Relaxed structures: Fm-3m NiSi2(111) on P63/mmc La(0001)

1 cell of NiSi2(111) on 1 of La(0001), with [1-10] along [11-20]; the film is strained by −1.3% and −1.3% in the plane and +1.1% along its normal. The learned potential PET-MAD placed the film on the substrate, for up to three pairs of terminations. DFT then relaxed up to 6 Å on each side of the interface, with the rest of the substrate held and the rest of the film rigid, and the same atoms of each slab alone.

The interface (4 La, 4 Ni and 8 Si atoms), relaxed in r2SCAN+rVV10:
16
Lattice="3.7503 0 0 -1.8751 3.2478 0 0 0 34.56" pbc="T T F"
La 0.004 2.159 6.533
La -1.863 3.236 9.302
La 0.13 2.13 12.284
La 1.374 0.68 15.306
Si 1.359 2.833 17.351
Ni -0.521 1.751 18.087
Si 1.353 0.667 18.841
Si -0.516 1.737 20.381
Ni 1.359 0.654 21.178
Si 1.36 2.818 21.974
Si 1.387 0.633 23.513
Ni 1.386 2.798 24.289
Si -0.489 1.716 25.108
Si 1.386 2.801 26.656
Ni -0.489 1.718 27.401
Si 1.386 0.636 28.18

The strained slab of Fm-3m NiSi2(111) alone (4 Ni and 8 Si atoms), relaxed in r2SCAN+rVV10:
12
Lattice="3.7503 0 0 -1.8751 3.2478 0 0 0 24" pbc="T T F"
Si 1.297 2.807 6.621
Ni -0.578 1.724 7.351
Si 1.297 0.642 8.07
Si -0.576 1.723 9.631
Ni 1.299 0.64 10.436
Si 1.3 2.804 11.228
Si 1.318 0.629 12.768
Ni 1.317 2.794 13.543
Si -0.558 1.711 14.363
Si 1.317 2.797 15.911
Ni -0.558 1.714 16.656
Si 1.317 0.631 17.434
